Relaxed structures from a DFT study of interstitial H near the interface of Si3N4 on Si(001)

They can include metastable forms and reference structures, such as a clean host or a free molecule. Learned potentials proposed many of the starting structures, and made any amorphous part.

A periodic cell (H37N144Si326, net moment 1 μB), relaxed in HSE06:
507
Lattice="11.5491 11.5491 0 -11.5491 11.5491 0 0.5542 0.4135 28.1478" pbc="T T T"
Si 6.556 8.959 0.024
N 6.879 15.152 0.006
N -0.117 4.999 0.113
N 6.542 10.646 0.119
N -4.751 15.169 0.081
N -0.145 16.537 0.131
H 0.114 5.974 0.253
Si -4.857 9.531 0.287
H -5.035 12.623 0.252
H 0.133 17.488 0.333
N -7.379 11.857 0.522
N -7.527 15.533 0.489
N 4.045 15.5 0.469
N 4.138 11.765 0.575
Si 9.718 12.009 0.79
Si -1.846 8.45 0.939
Si -1.827 11.875 0.94
Si -1.625 4.559 0.96
Si -1.639 16.096 0.987
Si -1.829 20.034 0.959
Si 2.494 15.016 1.142
Si 2.475 3.475 1.152
Si -8.967 11.528 1.217
Si 2.535 11.52 1.25
Si 5.66 15.374 1.196
Si -5.868 12.061 1.339
Si -5.949 15.495 1.277
Si 2.895 19.28 1.331
Si 2.821 7.732 1.362
Si -6.247 7.844 1.427
Si 5.638 11.43 1.407
Si 5.209 7.891 1.565
N -5.119 10.572 1.665
Si -1.596 2.375 2.209
Si -1.64 13.909 2.228
Si 2.151 17.231 2.335
Si 2.126 5.672 2.367
Si -1.77 6.382 2.367
Si -1.776 17.944 2.371
Si -5.64 5.828 2.457
Si 5.893 5.906 2.549
Si 9.66 10.214 2.483
Si -9.33 9.65 2.555
Si 2.19 9.643 2.607
Si -1.858 10.071 2.579
Si 5.994 13.485 2.551
Si -9.287 13.365 2.709
Si 2.256 13.365 2.704
Si -5.701 13.76 2.842
Si 5.735 9.718 2.943
Si -5.622 9.518 2.966
Si 0.185 6.065 3.712
Si 8.03 13.713 3.719
Si 0.201 17.615 3.687
Si 0.191 2.159 3.781
Si -3.667 6.049 3.764
Si 0.157 9.866 3.825
Si -3.542 13.735 3.783
Si 0.18 13.697 3.786
Si -3.655 17.62 3.795
Si 0.144 21.447 3.754
Si 3.963 5.817 3.913
Si 4.004 17.365 3.854
Si 7.85 9.863 3.956
Si 4.149 13.508 4.042
Si -7.59 9.838 4.114
Si -3.629 9.772 4.117
Si 3.867 9.768 4.242
Si -7.539 13.598 4.213
Si -3.617 4.082 5.113
Si 0.18 4.119 5.117
Si 0.182 15.671 5.101
Si 0.194 19.491 5.127
Si 0.176 0.234 5.191
Si -7.533 7.779 5.246
Si 0.197 7.911 5.184
Si 0.171 11.785 5.213
Si 7.904 11.831 5.229
Si -3.608 15.657 5.16
Si 3.966 7.736 5.34
Si -3.622 7.806 5.338
Si 7.876 7.909 5.256
Si -3.647 11.819 5.263
Si 4.062 15.515 5.278
Si 3.999 4.035 5.404
Si -7.534 11.694 5.513
Si 4.017 11.711 5.5
Si -1.721 4.061 6.522
Si -1.702 15.631 6.538
Si 2.077 15.601 6.543
Si 2.02 4.085 6.626
Si -5.598 7.844 6.608
Si -1.682 7.829 6.625
Si 2.046 7.863 6.645
Si 5.951 7.856 6.612
Si -1.727 11.745 6.626
Si 9.821 11.737 6.601
Si -5.529 15.607 6.592
Si 6.025 15.592 6.556
Si -1.71 19.427 6.554
Si 2.077 19.436 6.564
Si -9.532 11.758 6.695
Si -5.532 11.75 6.707
Si 2.026 11.778 6.697
Si 6.024 11.751 6.689
Si -1.728 2.156 7.922
Si -1.723 13.719 7.934
Si -1.717 17.523 7.947
Si 2.082 17.516 7.924
Si 2.045 2.166 7.994
Si -5.578 5.936 7.964
Si -1.71 5.924 7.983
Si 2.046 5.969 8.015
Si 5.981 5.956 7.982
Si -9.475 9.776 7.974
Si -5.568 9.762 7.983
Si -1.732 9.775 7.972
Si 2.075 9.793 7.987
Si 5.98 9.774 7.982
Si 9.817 9.781 7.956
Si -5.566 13.713 7.998
Si 2.051 13.732 7.985
Si 5.986 13.712 7.982
Si -3.658 5.954 9.321
Si 4.02 5.97 9.306
Si -7.525 9.781 9.307
Si 4.027 9.787 9.314
Si 7.894 9.752 9.343
Si -7.537 13.715 9.305
Si -3.631 13.715 9.327
Si 4.018 13.718 9.296
Si 7.916 13.711 9.319
Si -3.645 17.516 9.323
Si 0.193 17.509 9.323
Si 4.014 17.513 9.284
Si 0.144 2.156 9.357
Si 0.168 5.941 9.392
Si -3.659 9.748 9.351
Si 0.177 9.762 9.368
Si 0.154 13.72 9.356
Si 0.177 21.301 9.355
Si -7.527 11.74 10.598
Si -3.652 11.744 10.609
Si 0.176 11.743 10.634
Si 4.024 11.748 10.598
Si 7.897 11.744 10.606
Si 11.723 11.73 10.63
Si -3.664 4.073 10.723
Si 4.007 4.079 10.693
Si -3.674 7.825 10.747
Si 7.879 7.835 10.748
Si 4.02 7.861 10.711
Si -3.659 15.63 10.722
Si 0.184 15.635 10.736
Si 4.004 15.63 10.683
Si 4.019 19.402 10.7
Si 0.18 4.057 10.766
Si 0.176 7.838 10.772
Si 0.187 19.378 10.75
Si -5.595 11.779 11.924
Si 5.955 11.78 11.924
Si -1.745 11.684 11.969
Si 9.803 11.678 11.968
Si -9.439 11.758 11.96
Si 2.113 11.764 11.961
Si -5.626 15.643 12.049
Si 5.918 15.641 12.046
Si -1.748 4.077 12.099
Si 2.123 4.08 12.11
Si -5.63 7.833 12.102
Si -1.756 7.796 12.122
Si 2.124 7.84 12.132
Si 5.924 7.839 12.107
Si -1.737 15.637 12.087
Si 2.118 15.639 12.099
Si -1.745 19.342 12.111
Si 2.126 19.386 12.124
Si -5.569 9.875 13.276
Si 2.08 9.866 13.333
Si 5.982 9.879 13.28
Si -1.733 13.622 13.262
Si 9.809 13.612 13.27
Si -5.661 13.681 13.315
Si 5.885 13.682 13.315
Si 2.078 21.409 13.332
Si 2.154 2.102 13.359
Si -1.754 9.771 13.361
Si 9.8 9.766 13.357
Si 2.151 13.661 13.354
Si -1.746 5.923 13.599
Si 2.144 5.935 13.606
Si 5.886 5.92 13.565
Si -1.742 17.476 13.595
Si 2.144 17.486 13.604
Si 5.884 17.466 13.564
Si -3.687 13.578 14.522
Si 7.856 13.574 14.528
Si 0.183 2.025 14.592
Si -7.499 10.021 14.57
Si 4.051 10.025 14.572
Si 0.184 13.578 14.591
Si -3.687 9.745 14.68
Si 7.867 9.742 14.68
Si 0.163 9.784 14.711
Si 0.162 21.33 14.713
Si -7.517 13.742 14.793
Si 4.028 13.746 14.791
Si -3.736 5.847 14.924
Si -3.732 17.4 14.921
Si 0.215 5.925 14.986
Si 0.215 17.476 14.987
Si 4.028 5.927 15.115
Si 4.027 17.475 15.116
Si -3.698 11.73 15.916
Si 7.847 11.725 15.921
Si -7.433 8.221 15.973
Si 4.117 8.222 15.973
Si 0.097 11.73 16.015
Si 11.644 11.727 16.017
Si 0.172 3.79 16.096
Si -3.778 7.871 16.146
Si 7.773 7.871 16.149
Si -7.534 11.826 16.123
Si 4.012 11.831 16.124
Si -3.682 15.293 16.075
Si 0.172 15.341 16.097
Si 7.862 15.288 16.081
Si 0.293 7.981 16.237
Si 0.288 19.53 16.245
Si -7.552 15.358 16.57
Si 3.995 15.355 16.574
H -1.922 9.809 17.107
H 9.616 9.808 17.122
Si -1.751 3.148 17.277
Si -1.8 8.318 17.287
Si -1.86 12.23 17.273
Si 9.685 12.228 17.275
Si -1.751 14.7 17.278
Si -1.806 19.867 17.306
Si 2.354 8.683 17.393
Si -5.519 11.705 17.377
Si 6.026 11.702 17.383
Si -9.556 11.785 17.393
Si 1.991 11.788 17.397
Si 2.353 20.227 17.394
Si -5.646 8.531 17.462
Si 5.903 8.53 17.462
Si -5.38 14.77 17.637
Si 6.164 14.76 17.648
Si 1.813 3.308 17.727
Si 1.81 14.854 17.732
N -5.459 10.136 18.161
N 6.083 10.133 18.166
N -9.439 10.244 18.25
N 2.113 10.247 18.252
N -5.271 13.107 18.439
N 1.634 1.64 18.468
N 2.768 7.434 18.541
N 6.27 13.097 18.453
N 1.628 13.187 18.475
N 2.768 18.978 18.541
N -5.908 7.379 18.737
N 5.646 7.383 18.741
H -5.167 6.693 18.831
H 6.374 6.68 18.814
N -1.74 3.982 18.866
N 1.339 4.52 18.934
H 0.038 7.193 18.876
H -4.718 10.1 18.87
H 6.819 10.097 18.879
N -1.741 15.54 18.866
N -4.898 15.887 18.933
N 6.649 15.873 18.945
N 1.336 16.065 18.939
H 0.037 18.736 18.876
N 4.018 5.102 19.426
Si 4.171 6.835 19.408
N -0.405 9.877 19.419
Si -1.608 11.139 19.38
Si 9.938 11.146 19.388
N 4.017 16.64 19.433
Si 4.171 18.375 19.409
N -0.412 21.429 19.426
Si 1.355 7.334 19.532
Si 1.354 18.877 19.53
Si -1.712 8.698 19.593
Si -1.72 20.258 19.617
Si -3.321 4.049 19.664
Si -3.321 15.616 19.661
Si -0.214 4.235 19.752
Si 1.251 10.145 19.784
Si -0.217 15.787 19.756
Si 1.248 21.693 19.782
Si 0.794 1.361 20.033
Si 0.787 12.908 20.042
N -2.784 10.055 20.089
N 8.765 10.072 20.123
N -0.87 12.404 20.207
N 10.685 12.414 20.198
Si -5.137 13.246 20.197
Si 6.411 13.235 20.213
Si 5.371 15.846 20.191
Si -6.177 15.854 20.178
Si 2.472 4.895 20.256
Si 2.469 16.437 20.261
H -1.491 13.18 20.406
H 10.065 13.19 20.399
N 1.637 8.728 20.543
N 1.631 20.274 20.541
N 0.519 2.916 20.648
N -3.729 14.176 20.6
N 7.83 14.15 20.6
N -6.446 14.259 20.686
N 5.105 14.251 20.703
N 0.507 14.465 20.656
N 1.738 6.329 20.809
H -7.565 10.254 20.841
N -9.95 11.531 20.792
N 1.598 11.529 20.802
N 1.739 17.875 20.809
H 3.996 10.238 20.887
N -2.249 7.736 20.95
H -5.413 8.663 20.996
H 6.141 8.678 21.031
N -2.246 19.308 20.988
N -3.153 5.023 21.08
N -3.152 16.599 21.075
N 4.147 7.167 21.183
N 4.146 18.707 21.182
N -0.599 5.047 21.261
N -0.598 16.606 21.264
Si 2.569 7.716 21.53
N -5.564 12.113 21.471
N 5.987 12.113 21.505
Si 2.572 19.264 21.526
H -5.03 5.774 21.624
Si -3.191 9.193 21.561
Si 8.36 9.215 21.598
H -5.027 17.34 21.593
Si -1.955 6.135 21.672
N -4.918 9.224 21.685
N 6.633 9.231 21.728
N 5.772 16.645 21.667
N -5.766 16.654 21.652
Si -1.948 17.694 21.683
N 3.095 4.375 21.802
N 3.08 15.913 21.809
N -7.562 10.393 21.851
N 3.991 10.396 21.894
Si -0.293 3.47 22.033
Si -0.303 15.029 22.038
Si -3.248 15.138 21.978
Si 8.321 15.106 21.978
Si -6.66 13.34 22.137
Si 4.286 5.698 22.203
Si -8.89 11.47 22.214
Si 2.652 11.469 22.231
Si 4.879 13.34 22.156
Si 4.272 17.238 22.21
Si -5.849 10.567 22.251
Si 5.704 10.575 22.292
N -8.373 13.122 22.35
N -1.748 2.735 22.358
N 3.163 13.121 22.359
N -1.768 14.317 22.357
H 0.018 8.741 22.507
H 0.045 20.277 22.482
Si 2.509 3.104 22.821
H -0.483 11.563 22.768
H 11.02 11.561 22.803
Si 2.49 14.648 22.834
N -0.246 19.491 23.049
N -0.261 7.937 23.055
N 2.397 8.07 23.117
N 2.401 19.61 23.113
N 0.829 3.042 23.21
N -2.559 9.517 23.169
N 8.972 9.53 23.231
N 0.807 14.592 23.223
N -2.28 6.397 23.4
N -2.267 17.955 23.419
N -3.552 15.344 23.69
N 8.013 15.311 23.683
Si -1.755 8.057 23.835
N -9.457 10.835 23.785
N 2.088 10.837 23.806
N -0.649 11.518 23.77
N 10.888 11.522 23.811
N -3.325 12.469 23.8
N -6.091 13.583 23.791
N 5.426 13.565 23.818
Si -1.733 19.622 23.828
N 4.227 5.939 23.912
Si 1.091 7.418 23.937
N -5.516 10.815 23.947
N 8.222 12.476 23.858
Si -2.449 13.936 23.871
Si 9.124 13.934 23.887
N 4.194 17.46 23.915
Si 1.101 18.965 23.942
N 6.051 10.812 24.004
N 1.364 5.78 24.101
Si -2.314 11.047 24.095
N 1.337 17.321 24.128
Si 9.228 11.068 24.179
H 4.411 7.921 24.256
Si 2.646 9.245 24.315
H 4.4 19.461 24.283
Si 2.668 20.796 24.301
N 3.089 3.522 24.36
Si -4.958 12.394 24.389
Si 6.585 12.422 24.443
N 3.051 15.049 24.384
Si -3.162 5.281 24.452
H 0.61 5.261 24.541
Si -3.165 16.855 24.471
H 0.574 16.821 24.57
Si 2.835 5.194 24.739
N -7.257 8.841 24.677
N 4.281 8.824 24.7
Si 0.445 2.741 24.833
N -4.532 6.182 24.85
Si 0.78 11.53 24.765
Si 0.42 14.282 24.845
Si 2.812 16.727 24.756
Si 0.804 23.087 24.761
N -4.507 17.834 24.888
Si 5.494 5.629 25.02
Si -7.074 14.332 25.038
Si 5.473 17.128 25.008
N -1.259 2.51 25.06
N -1.289 14.034 25.053
Si 4.437 14.31 25.072
Si -5.913 9.709 25.24
N 1.37 8.442 25.316
Si 5.551 9.762 25.285
N 1.399 19.988 25.315
N 1.301 1.481 25.524
N 1.273 13.019 25.539
N -1.495 8.367 25.569
N -1.453 19.948 25.551
N -2.727 10.768 25.734
N 5.193 15.648 25.803
N -6.319 15.673 25.792
N 0.404 4.072 25.905
N -4.537 8.743 25.91
N 8.804 10.834 25.854
N -2.423 4.878 25.988
N 0.35 15.594 25.95
N -2.473 16.392 26.017
N 0.3 10.709 26.141
N -4.958 12.492 26.145
N 0.349 22.268 26.14
Si -1.242 3.715 26.247
Si 0.05 9.024 26.233
N 6.569 12.547 26.187
N -7.619 13.234 26.249
Si -4.793 7.097 26.338
N 6.983 8.835 26.282
Si -2.859 9.173 26.324
N 3.904 13.23 26.308
Si -1.294 15.217 26.257
Si 0.115 20.593 26.252
Si 6.777 7.069 26.44
Si 8.821 9.227 26.351
N 2.819 5.333 26.479
N 4.762 10.552 26.541
N 2.792 16.869 26.498
N 5.189 18.047 26.531
N 5.204 6.505 26.569
N -6.67 10.514 26.554
Si -3.613 11.669 26.927
Si -6.51 12.149 26.944
Si 2.293 13.246 26.94
Si -9.222 13.256 26.92
H -7.368 9.943 27.011
H 4.039 10.013 26.994
Si 7.999 11.938 27.03
Si 5.036 12.16 27.004
Si 4.44 5.056 27.07
Si 4.432 16.611 27.068
Si 1.43 4.558 27.154
Si 1.406 16.095 27.175
H -1.294 3.254 27.635
Si -2.953 5.164 27.639
N -3.715 6.676 27.572
H -1.447 14.656 27.607
Si -2.977 16.64 27.682
N -3.729 18.158 27.682
Si 0.467 11.006 27.813
Si 0.462 22.629 27.816
N 2.097 3.173 27.926
N -2.467 12.452 27.913
N 9.039 12.868 27.897
N 2.07 14.708 27.944
N 0.059 9.226 28.019
N -9.492 11.884 27.987
N 2.002 11.87 28.014
H -4.114 14.607 27.971
H -3.131 18.897 28.037
N 0.053 20.809 28.018
H -3.354 7.431 28.141
H 2.99 8.341 28.083
N 8.841 9.018 28.062
N -2.726 9.15 28.092
H 7.764 14.6 28.064
H 3.013 19.886 28.065
